Relaxed structures: Cu5Sn4 with Pt on 3 of 15 Cu sites and Pb on 2 of 12 Sn sites

The cell and atoms relaxed within their starting symmetry. The learned potential PET-MAD chose the sites of any additives.

The crystal (Cu12Pb2Pt3Sn10), relaxed in r2SCAN:
27
Lattice="7.3796 0.0115 -0.0158 -3.6798 6.3573 0.0016 -0.0218 -0.1077 10.3996" pbc="T T T"
Cu 2.344 0.008 0.007
Pb 5.019 0.01 0.015
Sn 1.002 2.307 0.163
Cu 3.503 2.126 1.311
Cu -0.347 4.286 1.26
Cu -3.584 6.303 1.277
Cu 4.724 4.152 2.505
Sn 2.116 4.251 2.549
Sn 6.092 1.938 2.573
Sn 2.417 0.09 2.781
Cu 3.601 2.193 3.809
Pt -0.205 4.181 3.931
Pt 3.568 6.248 3.915
Sn 1.115 2.084 5.051
Sn 1.114 6.288 5.169
Sn 4.775 4.19 5.314
Pt 3.517 2.008 6.431
Cu -0.064 0.098 6.537
Cu -0.178 4.018 6.555
Sn -1.266 6.141 7.645
Cu 1.004 2.067 7.819
Pb 2.368 4.387 7.754
Sn 5.777 2.009 7.899
Cu 0.069 0.022 9.093
Cu 3.311 1.951 9.136
Cu -0.25 4.113 9.096
Sn 4.641 3.991 10.198
